Relaxed structures from a DFT study of these cases:
- an O vacancy near the interface of amorphous Al2O3 on amorphous SiO2
- an O vacancy with added 2 H near the interface of amorphous Al2O3 on amorphous SiO2

They can include metastable forms and reference structures, such as a clean host or a free molecule. Learned potentials proposed many of the starting structures, and made any amorphous part.

A periodic cell (Al52HO148Si35, charge +1), relaxed in r2SCAN:
236
Lattice="11 0 0 0 11 0 0 0 24.3453" pbc="T T T"
Al 2.4 8.381 0.032
Al 5.369 1.027 0.122
Al 2.516 2.928 0.137
O 2.894 6.351 0.2
Si 7.13 7.441 0.257
O 1.062 1.973 0.366
Si 8.922 5.184 0.429
O 4.197 8.72 0.353
O 4.091 2.186 0.522
Al 6.024 4.84 0.594
O 2.358 10.294 0.586
Al 0.863 0.232 0.73
Al 10.537 2.837 0.836
O 9.476 1.551 1.167
O 7.676 4.374 1.169
O 6.076 6.568 1.196
Al 9.868 7.78 1.188
O 8.108 8.325 1.256
Al 3.829 10.055 1.561
O 5.153 0.205 1.728
O 9.566 6.067 1.676
O 1.872 7.987 1.689
O 2.649 3.746 1.765
Al 2.405 6.311 1.937
O 5.455 4.141 2.095
Al 4.183 2.984 2.184
O 10.933 3.575 2.399
Al 8.508 1.279 2.528
O 0.625 10.891 2.489
O 10.531 8.572 2.551
Al 7.442 9.104 2.834
Al 1.294 9.226 2.827
O 7.508 10.847 2.779
Al 5.454 6.777 2.936
Al 7.151 4.125 3.007
Al 10.344 5.173 3.022
O 1.213 5.562 3.005
O 5.855 8.451 3.024
O 7.1 2.287 3.097
O 3.082 9.89 3.143
Al 5.934 0.878 3.246
Al 1.532 3.7 3.197
O 3.707 6.441 3.193
O 4.422 2.003 3.627
O 8.787 4.392 3.723
Al 0.314 0.913 3.886
O 9.588 1.385 3.943
O 1.658 2.017 3.898
O 6.397 5.617 3.964
O 8.428 8.422 4.122
Al 10.233 8.04 4.24
O 2.787 4.066 4.435
O 10.175 6.315 4.369
O 1.011 8.568 4.471
Al 3.868 10.297 4.648
O 5.544 10.847 4.662
Al 3.026 5.751 4.772
Al 3.165 2.339 4.988
Al 9.363 2.475 5.323
O 10.847 3.391 5.383
Al 9.126 5.239 5.37
O 0.222 10.958 5.423
O 2.988 0.521 5.59
O 3.583 8.803 5.573
O 4.395 5.708 5.834
Al 6.213 5.934 5.784
Al 7.799 8.241 5.791
Al 1.929 8.317 5.907
O 8.329 3.707 6.064
O 8.021 6.451 6.068
O 1.972 6.589 6.142
O 9.929 8.621 6.073
O 7.921 10.059 6.103
Al 6.446 0.056 6.22
O 6.074 7.727 6.158
Al 9.613 10.607 6.335
Al 1.571 0.146 6.553
O 6.514 1.696 6.578
O 9.452 1.345 6.689
O 3.518 2.955 6.693
O 10.258 5.447 6.795
H 10.589 8.527 6.775
Al 4.703 8.524 6.882
Al 10.966 3.877 7.037
O 6.092 4.623 7.076
Al 7.09 3.174 7.163
Al 4.319 4.552 7.281
O 1.636 9.476 7.306
O 5.561 10 7.25
O 1.238 1.446 7.677
O 1.528 4.218 7.688
Al 1.815 5.931 7.872
Al 9.712 6.567 7.967
O 10.034 10.488 8.088
Al 10.489 1.298 8.323
Al 2.509 2.792 8.256
O 3.521 5.872 8.348
O 10.104 3.085 8.403
O 0.393 6.902 8.534
O 8.726 8 8.493
O 3.954 8.74 8.497
O 8.59 5.559 8.911
O 7.311 3.208 8.972
O 4.218 3.608 8.984
Al 2.395 9.374 8.997
Al 5.662 9.601 8.995
Al 8.894 9.657 9.157
O 7.29 10.347 9.288
Al 8.926 3.881 9.454
Al 7.617 6.951 9.454
O 6.149 7.917 9.647
O 5.03 0.113 9.709
Al 5.79 3.626 9.846
O 1.9 2.699 9.936
O 2.409 10.84 9.952
O 10.829 0.983 10.141
Al 3.692 5.313 10.143
O 1.744 5.424 10.176
Al 0.688 6.85 10.328
O 1.883 8.195 10.288
O 5.607 5.285 10.388
Al 6.652 0.629 10.491
Al 1.565 1.21 10.817
O 8.294 1.212 10.837
O 9.504 9.828 10.758
O 9.824 4.085 10.931
O 5.884 2.384 11.113
O 3.976 6.843 11.15
Al 4.019 10.817 11.118
Si 9.634 0.371 11.154
O 7.72 6.749 11.18
O 10.261 7.21 11.168
Al 1.483 3.917 11.28
Al 5.812 6.965 11.287
Si 2.907 7.973 11.62
O 3.303 4.125 11.675
O 3.671 9.308 11.877
O 5.817 10.894 11.93
O 3.067 0.966 12.06
O 0.906 2.32 12.193
O 7.599 3.947 12.178
Si 9.017 7.054 12.168
Si 9.178 4.253 12.416
Si 6.425 2.956 12.594
O 0.872 4.923 12.603
O 10.136 0.577 12.674
O 1.916 7.346 12.712
O 5.986 7.771 12.836
O 9.231 5.724 13.058
O 8.572 8.244 13.153
Si 10.745 1.948 13.313
O 5.309 3.882 13.315
Si 3.697 4.024 13.273
O 9.7 3.148 13.437
Si 6.096 0.238 13.494
O 6.862 1.685 13.494
Si 1.608 5.963 13.563
Si 3.229 1.099 13.7
Si 7.081 8.414 13.828
O 3.107 2.687 13.995
O 3.058 5.318 14.016
O 6.9 10.021 14.131
O 4.652 0.501 14.163
O 2.131 0.193 14.442
O 0.121 1.669 14.844
O 0.658 6.407 14.763
O 7.068 7.725 15.283
Si 1.063 0.6 15.599
Si 10.975 6.512 16.211
O 0.266 10.337 16.156
O 9.794 5.423 16.439
O 10.33 7.979 16.449
O 1.838 1.31 16.797
Si 6.875 7.835 16.879
O 5.402 7.273 17.235
O 1.148 6.27 17.282
Si 10.685 9.322 17.273
O 7.086 9.41 17.336
O 8.156 1.178 17.616
O 7.805 6.721 17.592
O 1.714 3.733 17.659
Si 8.846 5.506 17.763
O 3.198 8.297 17.91
O 8.196 4.004 17.96
Si 1.875 2.208 18.119
O 9.448 9.973 18.057
Si 7.966 10.583 18.098
Si 1.873 5.223 18.253
O 3.432 5.669 18.276
Si 4.222 7.095 18.288
O 0.712 8.964 18.453
Si 8.013 2.513 18.599
O 3.305 1.993 18.852
O 9.772 6.037 18.989
Si 2.211 8.979 18.983
O 0.749 1.695 19.194
O 6.525 2.285 19.239
O 2.646 10.495 19.221
O 7.3 10.77 19.579
O 1.138 5.208 19.707
O 4.732 7.263 19.837
Si 3.338 0.765 19.911
O 9.059 2.423 19.863
O 4.84 0.393 20.24
Si 6.339 0.953 20.165
Si 10.696 5.714 20.278
O 2.349 8.115 20.349
Si 0.8 1.367 20.799
O 9.754 4.69 21.095
Si 3.684 7.526 21.051
O 2.383 1.181 21.18
Si 9.604 3.119 21.234
O 10.955 0.084 21.278
O 0.02 6.828 21.368
O 0.098 2.587 21.587
O 6.627 1.362 21.677
O 3.396 6.206 21.924
O 4.32 8.637 22.042
O 9.909 8.947 22.136
O 8.604 2.819 22.468
Si 10.092 10.492 22.531
Si 0.024 7.856 22.593
O 8.656 0.198 22.729
Si 7.729 1.509 22.83
O 1.524 8.362 22.918
O 2.508 4.081 23.243
Si 3.451 5.373 23.299
Si 5.058 9.17 23.338
O 5.105 10.744 23.374
O 6.478 8.399 23.523
O 4.979 4.92 23.617
O 8.005 6.248 23.901
O 10.508 7.316 24.035
O 10.815 10.506 23.963
O 6.91 1.735 24.207
O 10.028 4.209 24.228

A periodic cell (Al52HO148Si35, net moment 1 μB), relaxed in r2SCAN:
236
Lattice="11 0 0 0 11 0 0 0 24.3453" pbc="T T T"
Al 2.382 8.431 0.031
Al 5.359 0.987 0.125
Al 2.501 2.899 0.117
O 2.875 6.342 0.175
Si 7.133 7.405 0.227
O 4.191 8.702 0.337
O 1.045 1.947 0.371
Si 8.899 5.139 0.402
O 4.076 2.148 0.485
Al 5.999 4.804 0.57
O 2.387 10.3 0.604
Al 0.876 0.212 0.779
Al 10.517 2.791 0.866
O 7.651 4.335 1.126
O 9.463 1.51 1.235
O 6.076 6.532 1.159
Al 9.857 7.753 1.211
O 8.099 8.305 1.222
O 9.536 6.033 1.636
Al 3.847 9.991 1.616
O 5.141 0.184 1.732
O 2.651 3.704 1.737
O 1.872 8.005 1.682
Al 2.386 6.321 1.907
O 5.439 4.099 2.065
Al 4.177 2.934 2.157
O 10.91 3.521 2.428
O 0.612 10.86 2.529
Al 8.515 1.252 2.62
O 10.523 8.512 2.587
Al 7.41 9.082 2.808
O 7.495 10.823 2.793
O 1.177 5.533 2.897
Al 5.436 6.773 2.896
O 5.791 8.467 2.91
Al 1.261 9.185 2.879
Al 7.13 4.094 2.988
Al 10.317 5.143 2.973
O 7.086 2.262 3.1
Al 1.537 3.686 3.154
O 3.69 6.429 3.16
O 3.067 9.857 3.183
Al 5.926 0.856 3.256
O 4.425 1.995 3.622
O 8.754 4.382 3.685
O 1.682 1.996 3.849
Al 0.327 0.899 3.938
O 6.371 5.61 3.916
O 9.574 1.304 4.057
O 8.378 8.351 4.064
O 10.171 6.243 4.327
Al 10.197 7.972 4.309
O 2.751 4.076 4.421
O 0.97 8.541 4.517
Al 3.857 10.275 4.687
O 5.542 10.819 4.673
Al 3.034 5.759 4.761
Al 3.163 2.351 4.973
Al 9.108 5.159 5.327
O 10.936 3.096 5.534
O 0.266 10.903 5.479
O 3.01 0.55 5.591
Al 9.421 2.251 5.555
O 3.53 8.813 5.646
Al 6.214 5.932 5.74
O 4.404 5.705 5.815
Al 7.874 8.195 5.774
O 8.011 6.37 6.032
Al 1.851 8.305 5.986
O 8.414 3.595 6.09
O 1.978 6.559 6.102
O 6.097 7.727 6.095
O 7.971 10.018 6.096
Al 6.495 0.007 6.211
O 9.838 8.353 6.16
Al 9.706 10.336 6.368
Al 1.636 0.165 6.59
O 6.603 1.645 6.587
O 3.539 2.965 6.68
O 10.304 5.429 6.688
O 9.502 1.095 6.916
Al 4.727 8.486 6.89
Al 0.028 3.913 7.038
O 6.107 4.586 7.01
Al 7.104 3.156 7.157
Al 4.341 4.552 7.259
O 5.594 9.973 7.253
O 1.64 9.516 7.404
Al 9.76 6.812 7.619
O 1.298 1.437 7.743
O 1.581 4.236 7.713
Al 1.856 5.96 7.833
O 10.186 10.229 8.187
Al 2.563 2.805 8.273
O 3.56 5.877 8.343
H 10.964 9.637 8.274
Al 10.58 1.385 8.379
O 10.159 3.126 8.399
O 0.418 6.923 8.464
O 8.696 8.049 8.503
O 4.014 8.736 8.541
O 8.699 5.642 8.745
O 7.353 3.265 8.966
O 4.249 3.605 8.983
Al 2.466 9.36 9.048
Al 5.676 9.611 9
Al 8.812 9.602 9.275
O 7.298 10.423 9.291
Al 8.973 4.012 9.364
Al 7.665 6.914 9.395
O 5.033 0.119 9.733
O 6.216 7.945 9.677
Al 5.826 3.642 9.843
O 1.921 2.7 9.955
O 2.418 10.825 10.015
Al 3.715 5.337 10.137
O 10.822 0.972 10.154
O 1.767 5.436 10.193
Al 0.676 6.846 10.24
O 1.896 8.18 10.322
O 5.627 5.295 10.387
Al 6.642 0.665 10.516
Al 1.595 1.213 10.845
O 9.49 9.837 10.825
O 8.281 1.213 10.928
O 9.778 4.124 10.906
O 5.905 2.405 11.125
O 7.777 6.714 11.14
Al 4.029 10.803 11.146
Si 9.627 0.386 11.2
O 4.003 6.849 11.159
O 10.321 7.235 11.186
Al 1.522 3.937 11.286
Al 5.855 6.975 11.258
O 3.326 4.129 11.701
Si 2.921 7.959 11.652
O 3.679 9.3 11.918
O 5.814 10.906 11.953
O 3.096 0.97 12.096
Si 9.054 7.05 12.145
O 0.927 2.331 12.196
O 7.584 3.978 12.246
Si 9.17 4.268 12.403
Si 6.429 2.96 12.621
O 0.898 4.916 12.621
O 10.178 0.584 12.704
O 1.979 7.353 12.794
O 6.026 7.758 12.822
O 9.264 5.733 13.057
O 8.597 8.238 13.138
Si 10.77 1.973 13.317
Si 3.7 4.014 13.3
O 9.713 3.16 13.414
O 5.307 3.862 13.36
Si 6.106 0.236 13.515
O 6.864 1.685 13.521
Si 1.625 5.957 13.584
Si 3.25 1.092 13.731
Si 7.111 8.406 13.814
O 3.111 2.676 14.03
O 3.061 5.296 14.063
O 6.922 10.013 14.131
O 4.668 0.488 14.208
O 2.143 0.192 14.474
O 0.657 6.387 14.78
O 0.147 1.71 14.854
O 7.088 7.719 15.275
Si 1.061 0.616 15.605
O 0.238 10.358 16.143
Si 10.965 6.514 16.214
O 10.322 7.986 16.441
O 9.781 5.429 16.451
O 1.819 1.304 16.828
Si 6.873 7.837 16.865
O 5.394 7.284 17.222
O 1.126 6.283 17.302
Si 10.678 9.331 17.259
O 7.082 9.416 17.318
O 8.155 1.184 17.614
O 7.792 6.728 17.602
O 1.709 3.741 17.671
Si 8.835 5.514 17.775
O 3.203 8.325 17.906
O 8.184 4.011 17.97
Si 1.865 2.217 18.138
O 9.441 9.973 18.053
Si 7.96 10.585 18.086
Si 1.862 5.235 18.261
O 3.419 5.687 18.266
Si 4.217 7.111 18.281
O 0.712 8.981 18.433
Si 8.008 2.517 18.603
O 3.299 1.998 18.863
O 9.76 6.045 19.002
Si 2.204 8.987 18.983
O 0.744 1.715 19.221
O 6.519 2.28 19.236
O 2.624 10.503 19.253
O 7.288 10.762 19.563
O 1.129 5.215 19.717
O 4.725 7.267 19.83
Si 3.33 0.774 19.927
O 9.054 2.428 19.864
O 4.833 0.391 20.232
Si 6.335 0.944 20.16
Si 10.688 5.724 20.29
O 2.336 8.096 20.33
Si 0.799 1.377 20.825
Si 3.67 7.514 21.046
O 9.75 4.693 21.1
O 2.387 1.207 21.198
Si 9.585 3.124 21.245
O 10.979 0.078 21.298
O 0.005 6.84 21.377
O 0.072 2.582 21.612
O 6.634 1.337 21.667
O 3.377 6.187 21.902
O 4.302 8.63 22.029
O 9.904 8.96 22.152
O 8.559 2.842 22.456
Si 0.021 7.868 22.608
Si 10.11 10.5 22.558
O 8.687 0.233 22.741
Si 7.717 1.512 22.834
O 1.525 8.381 22.902
O 2.488 4.061 23.225
Si 3.427 5.359 23.288
Si 5.058 9.142 23.33
O 5.143 10.713 23.353
O 6.468 8.348 23.484
O 4.958 4.9 23.588
O 8.015 6.22 23.86
O 10.838 10.502 23.984
O 10.524 7.331 24.05
O 6.886 1.727 24.197
O 10.018 4.155 24.234

A periodic cell (Al52HO148Si35, charge -1), relaxed in r2SCAN:
236
Lattice="11 0 0 0 11 0 0 0 24.3453" pbc="T T T"
Al 2.393 8.428 0.058
Al 5.341 1.004 0.155
Al 2.495 2.927 0.205
O 2.881 6.355 0.219
Si 7.106 7.417 0.261
O 1.038 1.962 0.37
Si 8.865 5.147 0.422
O 4.195 8.717 0.364
O 4.077 2.179 0.537
Al 5.957 4.814 0.618
O 2.392 10.306 0.597
Al 0.884 0.223 0.752
Al 10.497 2.807 0.849
O 7.612 4.34 1.13
O 9.415 1.528 1.152
O 6.047 6.544 1.191
Al 9.821 7.755 1.245
O 8.07 8.317 1.25
O 9.513 6.037 1.649
Al 3.834 10.008 1.647
O 5.133 0.192 1.748
O 1.891 8.022 1.709
O 2.63 3.687 1.837
Al 2.374 6.329 1.955
O 5.408 4.119 2.118
Al 4.157 2.931 2.254
O 10.897 3.531 2.393
O 0.602 10.862 2.488
Al 8.486 1.256 2.553
O 10.517 8.516 2.599
O 7.479 10.829 2.783
O 1.147 5.535 2.883
Al 5.424 6.775 2.95
O 5.774 8.467 2.949
Al 7.393 9.09 2.86
Al 1.251 9.201 2.882
Al 7.123 4.114 3.021
Al 10.295 5.137 2.994
O 7.072 2.272 3.097
Al 1.474 3.69 3.245
O 3.676 6.416 3.208
O 3.049 9.911 3.205
Al 5.889 0.888 3.293
O 4.385 1.98 3.685
O 8.74 4.399 3.666
Al 0.303 0.851 3.923
O 9.582 1.339 3.946
O 1.605 2.005 3.934
O 6.386 5.627 3.945
O 8.38 8.314 4.067
Al 10.212 7.956 4.333
O 10.225 6.226 4.37
O 0.984 8.54 4.495
O 2.619 4.117 4.577
Al 3.85 10.337 4.721
O 5.552 10.824 4.688
Al 3.052 5.788 4.841
Al 2.962 2.379 5.243
O 10.68 3.496 5.269
Al 9.346 2.353 5.381
Al 9.29 5.051 5.401
O 0.247 10.879 5.446
O 3.599 8.805 5.592
O 3.005 0.522 5.687
O 4.476 5.791 5.828
Al 6.337 5.943 5.772
Al 7.95 8.194 5.81
O 8.275 3.597 6.018
Al 1.889 8.423 5.953
O 7.971 10.029 6.032
O 8.144 6.351 6.059
O 2.027 6.677 6.126
Al 6.506 0.003 6.225
O 6.19 7.71 6.175
O 9.854 8.37 6.153
Al 9.691 10.356 6.414
Al 1.501 0.355 6.654
O 9.521 1.198 6.687
O 6.553 1.623 6.681
O 3.826 3.111 6.717
O 1.538 2.184 6.792
O 10.382 5.322 6.842
Al 0.241 3.718 6.947
Al 4.756 8.479 6.863
O 6.179 4.703 7.124
Al 7.054 3.162 7.162
Al 4.418 4.715 7.304
O 1.671 9.553 7.327
O 5.623 9.95 7.258
Al 9.755 6.767 7.613
O 1.672 4.387 7.707
Al 1.854 6.076 7.825
Al 2.655 2.963 8.149
H 0.861 0.598 8.157
O 9.864 10.402 8.194
O 10.221 2.996 8.332
Al 10.327 1.167 8.358
O 3.579 6.008 8.357
O 0.425 7.004 8.463
O 8.659 8.016 8.471
O 3.974 8.752 8.495
O 8.696 5.618 8.773
O 7.388 3.245 8.96
O 4.266 3.746 9.044
Al 2.395 9.377 8.962
Al 5.637 9.583 8.998
Al 9.059 3.966 9.262
Al 8.802 9.577 9.263
Al 7.652 6.892 9.382
O 7.237 10.331 9.379
O 6.166 7.886 9.628
O 4.992 0.109 9.714
O 1.915 2.659 9.793
Al 5.881 3.677 9.852
O 2.392 10.815 9.974
Al 3.735 5.347 10.113
O 10.748 0.949 10.194
O 1.766 5.453 10.184
Al 0.675 6.87 10.221
O 1.905 8.189 10.286
O 5.681 5.32 10.414
Al 6.61 0.619 10.511
Al 1.522 1.207 10.72
O 9.806 4.098 10.844
O 9.428 9.779 10.866
O 8.239 1.163 10.96
O 5.891 2.396 11.094
O 7.785 6.782 11.134
Al 3.971 10.8 11.106
Si 9.586 0.327 11.226
Al 1.511 3.926 11.207
O 4.006 6.842 11.165
Al 5.858 6.988 11.246
O 10.345 7.235 11.206
Si 2.912 7.958 11.615
O 3.311 4.096 11.653
O 3.661 9.3 11.903
O 5.768 10.897 11.947
O 3.067 0.968 12.06
O 0.916 2.329 12.105
Si 9.063 7.06 12.14
O 7.587 3.955 12.188
Si 9.175 4.252 12.329
Si 6.426 2.946 12.581
O 0.901 4.883 12.588
O 10.169 0.562 12.723
O 1.961 7.342 12.752
O 6.024 7.774 12.813
O 9.256 5.708 13.007
Si 3.69 3.995 13.249
O 8.608 8.207 13.187
Si 10.779 1.974 13.253
O 5.301 3.855 13.313
O 9.712 3.15 13.354
Si 6.083 0.233 13.494
O 6.843 1.682 13.505
Si 1.625 5.938 13.534
Si 3.236 1.081 13.685
Si 7.106 8.412 13.81
O 3.101 2.666 13.996
O 3.067 5.286 14.012
O 6.919 10.021 14.117
O 4.649 0.484 14.198
O 2.136 0.177 14.445
O 0.186 1.756 14.798
O 0.677 6.359 14.759
O 7.04 7.734 15.281
Si 1.061 0.641 15.56
O 0.212 10.407 16.125
Si 10.992 6.519 16.19
O 10.364 8.001 16.404
O 9.803 5.445 16.457
O 1.83 1.32 16.787
Si 6.863 7.846 16.871
Si 10.684 9.352 17.228
O 1.142 6.294 17.297
O 5.405 7.266 17.274
O 7.063 9.427 17.323
O 8.162 1.194 17.603
O 7.814 6.751 17.59
O 1.698 3.748 17.662
Si 8.854 5.537 17.776
O 3.199 8.297 17.915
O 8.206 4.03 17.973
O 9.432 9.963 18.026
Si 1.867 2.218 18.104
Si 7.959 10.594 18.075
Si 1.855 5.236 18.264
O 3.417 5.671 18.295
Si 4.213 7.095 18.315
O 0.719 9.014 18.409
Si 8.021 2.528 18.592
O 3.298 2.005 18.837
O 9.764 6.079 19.012
Si 2.205 8.99 18.976
O 0.745 1.701 19.178
O 6.529 2.297 19.222
O 2.659 10.5 19.215
O 7.296 10.78 19.555
O 1.112 5.214 19.715
Si 3.336 0.779 19.899
O 9.062 2.42 19.853
O 4.697 7.264 19.869
O 4.841 0.417 20.218
Si 6.344 0.965 20.152
Si 10.677 5.724 20.306
O 2.316 8.121 20.341
Si 0.795 1.389 20.788
O 9.708 4.69 21.079
Si 3.638 7.529 21.082
O 2.377 1.191 21.163
Si 9.595 3.117 21.235
O 10.925 0.123 21.255
O 0.013 6.799 21.428
O 0.109 2.626 21.558
O 6.643 1.36 21.656
O 3.345 6.199 21.938
O 4.284 8.645 22.055
O 9.946 8.961 22.105
O 8.609 2.781 22.46
Si 10.1 10.503 22.526
Si 0.029 7.868 22.63
O 8.645 0.17 22.733
Si 7.718 1.484 22.842
O 1.542 8.357 22.924
O 2.475 4.076 23.294
Si 3.414 5.373 23.329
Si 5.048 9.163 23.355
O 5.13 10.736 23.365
O 6.452 8.36 23.504
O 4.949 4.917 23.607
O 7.995 6.244 23.884
O 10.861 10.537 23.928
O 10.501 7.389 24.076
O 6.874 1.721 24.19
O 9.979 4.176 24.221

A periodic cell (Al52HO148Si35, charge -1), relaxed in r2SCAN:
236
Lattice="11 0 0 0 11 0 0 0 24.3453" pbc="T T T"
Al 2.379 8.394 0.044
Al 5.319 0.992 0.141
Al 2.482 2.922 0.146
O 2.856 6.331 0.196
Si 7.111 7.425 0.24
O 1.037 1.948 0.347
O 4.188 8.674 0.34
Si 8.879 5.155 0.4
O 4.056 2.172 0.514
Al 5.974 4.827 0.578
O 2.403 10.275 0.577
Al 0.906 0.202 0.724
Al 10.499 2.807 0.813
O 9.397 1.547 1.107
O 7.625 4.349 1.115
O 6.047 6.551 1.162
Al 9.824 7.76 1.248
O 8.069 8.315 1.245
O 9.522 6.032 1.638
Al 3.846 9.967 1.623
O 5.117 0.18 1.735
O 1.836 7.982 1.684
O 2.605 3.723 1.763
Al 2.357 6.297 1.941
O 5.409 4.127 2.067
Al 4.139 2.974 2.19
O 10.898 3.542 2.36
Al 8.48 1.282 2.513
O 0.62 10.85 2.458
O 10.48 8.553 2.605
Al 7.378 9.108 2.833
O 7.478 10.848 2.755
Al 5.407 6.785 2.911
O 5.754 8.485 2.905
Al 1.237 9.172 2.875
Al 7.105 4.122 2.995
Al 10.294 5.136 2.99
O 1.153 5.531 2.953
O 7.06 2.281 3.069
Al 1.474 3.683 3.214
O 3.665 6.427 3.178
O 3.047 9.846 3.173
Al 5.907 0.869 3.258
O 4.409 1.998 3.617
O 8.742 4.357 3.673
Al 0.306 0.86 3.869
O 9.607 1.403 3.879
O 1.634 1.99 3.873
O 6.355 5.631 3.907
O 8.338 8.401 4.092
O 10.112 6.287 4.289
Al 10.162 8.012 4.347
O 2.759 4.055 4.414
O 0.968 8.502 4.493
Al 3.859 10.242 4.684
O 5.533 10.828 4.666
Al 3.026 5.737 4.796
Al 3.153 2.321 4.977
Al 9.419 2.47 5.288
O 10.871 3.458 5.302
Al 9.112 5.226 5.343
O 0.21 10.894 5.383
O 2.983 0.523 5.546
O 3.585 8.737 5.57
O 4.417 5.65 5.802
Al 6.207 5.951 5.772
Al 7.858 8.23 5.826
Al 1.884 8.301 5.943
O 8.372 3.68 6.031
O 7.963 6.404 5.97
O 2.015 6.56 6.139
O 7.934 10.069 6.084
Al 6.454 0.033 6.241
O 6.066 7.73 6.228
O 9.805 8.357 6.174
Al 9.64 10.519 6.388
Al 1.574 0.132 6.524
O 9.532 1.336 6.613
O 6.543 1.679 6.59
O 3.549 2.93 6.666
O 10.278 5.524 6.708
Al 0.003 3.982 6.966
O 6.127 4.593 7.023
Al 4.651 8.519 6.957
Al 7.139 3.164 7.142
O 1.697 9.525 7.205
Al 4.373 4.511 7.27
O 5.537 10.004 7.271
O 1.264 1.447 7.65
O 1.584 4.22 7.632
Al 9.865 6.948 7.643
Al 1.911 5.918 7.901
O 9.962 10.612 8.129
Al 2.527 2.777 8.221
Al 10.499 1.358 8.286
O 10.155 3.155 8.325
O 3.63 5.863 8.335
O 0.507 6.893 8.462
O 8.764 8.133 8.509
O 3.86 8.793 8.551
O 8.715 5.713 8.742
O 7.398 3.284 8.94
O 4.292 3.581 8.959
Al 5.628 9.608 9.022
Al 2.106 9.354 9.092
Al 8.931 9.726 9.224
Al 9.004 4.068 9.32
H 0.51 9.226 9.293
O 7.283 10.356 9.32
Al 7.727 7.014 9.385
O 6.184 7.902 9.63
O 5.042 0.139 9.745
Al 5.865 3.623 9.822
O 1.947 2.719 9.913
O 2.434 10.85 10.042
O 10.83 1.063 10.143
Al 3.782 5.346 10.147
O 1.826 5.445 10.117
Al 0.753 6.944 10.238
O 5.685 5.271 10.376
Al 6.672 0.622 10.51
O 2.076 8.075 10.486
Al 1.581 1.238 10.8
O 8.291 1.27 10.874
O 9.786 4.157 10.878
O 9.455 9.903 10.856
O 5.934 2.405 11.116
O 7.831 6.79 11.127
Al 3.984 10.791 11.102
Si 9.643 0.452 11.167
Al 1.568 3.975 11.242
O 10.388 7.265 11.202
O 4.105 6.778 11.283
Al 5.926 6.949 11.26
O 3.357 4.113 11.699
Si 3.067 7.938 11.774
O 3.811 9.304 11.968
O 5.882 10.891 11.953
O 3.121 0.97 12.102
Si 9.112 7.098 12.139
O 0.974 2.394 12.174
O 7.611 3.988 12.261
Si 9.191 4.303 12.377
O 0.972 5.027 12.548
Si 6.463 2.947 12.604
O 10.188 0.664 12.681
O 6.101 7.74 12.832
O 9.283 5.764 13.036
O 2.173 7.407 13.003
O 8.662 8.258 13.172
Si 10.815 2.031 13.285
Si 3.728 3.972 13.298
O 9.785 3.237 13.411
O 5.335 3.834 13.358
Si 6.152 0.226 13.501
O 6.905 1.682 13.519
Si 1.701 5.968 13.608
Si 3.296 1.06 13.723
Si 7.166 8.414 13.821
O 3.147 2.639 14.045
O 3.085 5.222 14.106
O 4.716 0.469 14.211
O 6.962 10.013 14.158
O 2.188 0.163 14.483
O 0.205 1.738 14.82
O 0.682 6.316 14.802
O 7.118 7.72 15.291
Si 1.086 0.624 15.572
O 0.23 10.385 16.119
Si 10.974 6.506 16.212
O 10.344 7.99 16.411
O 9.779 5.438 16.477
O 1.829 1.3 16.818
Si 6.87 7.836 16.869
O 5.394 7.267 17.23
Si 10.678 9.346 17.222
O 1.109 6.296 17.338
O 7.055 9.415 17.336
O 8.142 1.19 17.613
O 7.79 6.739 17.631
O 1.695 3.744 17.666
Si 8.835 5.527 17.796
O 3.192 8.304 17.895
O 8.185 4.02 17.994
O 9.429 9.972 18.016
Si 1.861 2.217 18.118
Si 7.95 10.586 18.077
Si 1.847 5.231 18.273
O 3.408 5.675 18.282
Si 4.209 7.098 18.281
O 0.706 9.007 18.409
Si 8.002 2.518 18.606
O 3.287 2.006 18.864
O 9.754 6.056 19.03
Si 2.196 8.986 18.961
O 0.734 1.713 19.195
O 6.514 2.286 19.243
O 2.644 10.496 19.217
O 7.29 10.768 19.562
O 1.115 5.194 19.732
O 4.703 7.266 19.835
Si 3.323 0.768 19.911
O 9.046 2.407 19.868
O 4.827 0.399 20.229
Si 6.332 0.946 20.161
Si 10.677 5.704 20.313
O 2.315 8.108 20.322
Si 0.78 1.37 20.795
Si 3.645 7.523 21.048
O 9.717 4.671 21.098
O 10.915 0.091 21.238
O 2.362 1.172 21.178
Si 9.579 3.1 21.249
O 0.003 6.789 21.429
O 0.081 2.584 21.595
O 6.627 1.33 21.67
O 3.352 6.199 21.913
O 4.291 8.635 22.026
O 9.921 8.946 22.113
O 8.576 2.786 22.469
Si 10.091 10.49 22.518
Si 0.016 7.86 22.625
O 8.645 0.171 22.739
Si 7.706 1.475 22.849
O 1.529 8.35 22.909
O 2.478 4.064 23.234
Si 3.41 5.365 23.296
Si 5.037 9.147 23.334
O 5.096 10.72 23.363
O 6.458 8.372 23.489
O 4.945 4.915 23.584
O 7.996 6.246 23.867
O 10.862 10.527 23.916
O 10.495 7.383 24.077
O 6.856 1.705 24.197
O 9.993 4.186 24.195
